Relaxed structures: P63/mcm Nb5N6(0001) on Fm-3m Cu(111)

1 cell of Nb5N6(0001) on 4 of Cu(111), with [2-1-10] along [10-1]; the film is strained by −2.9% and −2.9% in the plane and +2.2% along its normal. The learned potential PET-MAD placed the film on the substrate, for up to three pairs of terminations. DFT then relaxed up to 6 Å on each side of the interface, with the rest of the substrate held and the rest of the film rigid, and the same atoms of each slab alone.

The interface (24 Cu, 18 N and 15 Nb atoms), relaxed in r2SCAN+rVV10:
57
Lattice="5.0479 0 0 -2.5239 4.3716 0 0 0 40.96" pbc="T T F"
Cu 1.262 0.724 6.613
Cu 3.787 0.724 6.613
Cu 0.001 2.909 6.613
Cu 2.525 2.909 6.613
Cu 0 1.452 8.64
Cu 2.524 1.452 8.64
Cu -1.262 3.638 8.64
Cu 1.262 3.638 8.64
Cu 0.005 0.002 10.673
Cu 2.529 0.002 10.673
Cu -1.257 2.188 10.673
Cu 1.267 2.188 10.673
Cu 1.269 0.734 12.711
Cu 3.794 0.734 12.714
Cu 0.006 2.92 12.726
Cu 2.531 2.921 12.707
Cu 2.552 1.459 14.746
Cu 0.032 1.442 14.771
Cu -1.246 3.644 14.756
Cu 1.302 3.643 14.762
Cu 2.559 0.005 16.754
Cu -1.225 2.175 16.781
Cu 1.303 2.185 16.8
Cu -2.483 4.364 16.891
Nb -0.088 3.08 19.13
N 1.611 0.113 20.166
N -0.896 1.663 20.169
N 1.543 3.087 20.166
Nb 3.286 0.209 21.504
Nb 0.788 1.589 21.503
Nb 3.232 3.062 21.502
N 1.594 0.15 22.863
N -0.92 1.627 22.857
N 1.582 3.08 22.858
Nb -0.094 0.162 24.127
Nb -0.088 3.075 24.096
N 3.287 0.137 25.416
N 0.725 1.623 25.414
N -1.753 3.099 25.416
Nb 1.609 0.196 26.763
Nb 4.083 1.615 26.763
Nb 1.616 3.047 26.762
N 3.287 0.135 28.109
N 0.724 1.622 28.11
N -1.752 3.102 28.11
Nb -0.089 0.157 29.422
Nb -0.083 3.072 29.423
N 1.593 0.143 30.731
N -0.913 1.622 30.73
N 1.584 3.083 30.733
Nb 3.284 0.195 32.063
Nb 0.787 1.59 32.065
Nb 3.244 3.058 32.065
N 1.611 0.115 33.448
N -0.899 1.645 33.441
N 1.553 3.084 33.443
Nb -0.085 3.068 34.376

The strained slab of P63/mcm Nb5N6(0001) alone (18 N and 15 Nb atoms), relaxed in r2SCAN+rVV10:
33
Lattice="5.0479 0 0 -2.5239 4.3716 0 0 0 28.8" pbc="T T F"
Nb -0.088 3.087 6.806
N 1.603 0.135 7.75
N -0.902 1.656 7.752
N 1.558 3.096 7.751
Nb 3.288 0.219 9.123
Nb 0.789 1.597 9.124
Nb 3.231 3.072 9.124
N 1.593 0.151 10.47
N -0.912 1.639 10.47
N 1.574 3.096 10.468
Nb -0.093 3.087 11.745
Nb -0.094 0.167 11.769
N 3.284 0.146 13.053
N 0.722 1.632 13.051
N -1.756 3.108 13.054
Nb 1.606 0.205 14.4
Nb 4.08 1.623 14.4
Nb 1.613 3.056 14.399
N 3.284 0.143 15.746
N 0.721 1.631 15.747
N -1.755 3.11 15.748
Nb -0.092 0.165 17.06
Nb -0.086 3.081 17.061
N 1.59 0.151 18.368
N -0.916 1.631 18.367
N 1.581 3.092 18.37
Nb 3.281 0.204 19.701
Nb 0.784 1.599 19.703
Nb 3.242 3.067 19.703
N 1.608 0.124 21.085
N -0.902 1.654 21.079
N 1.55 3.092 21.08
Nb -0.088 3.077 22.013
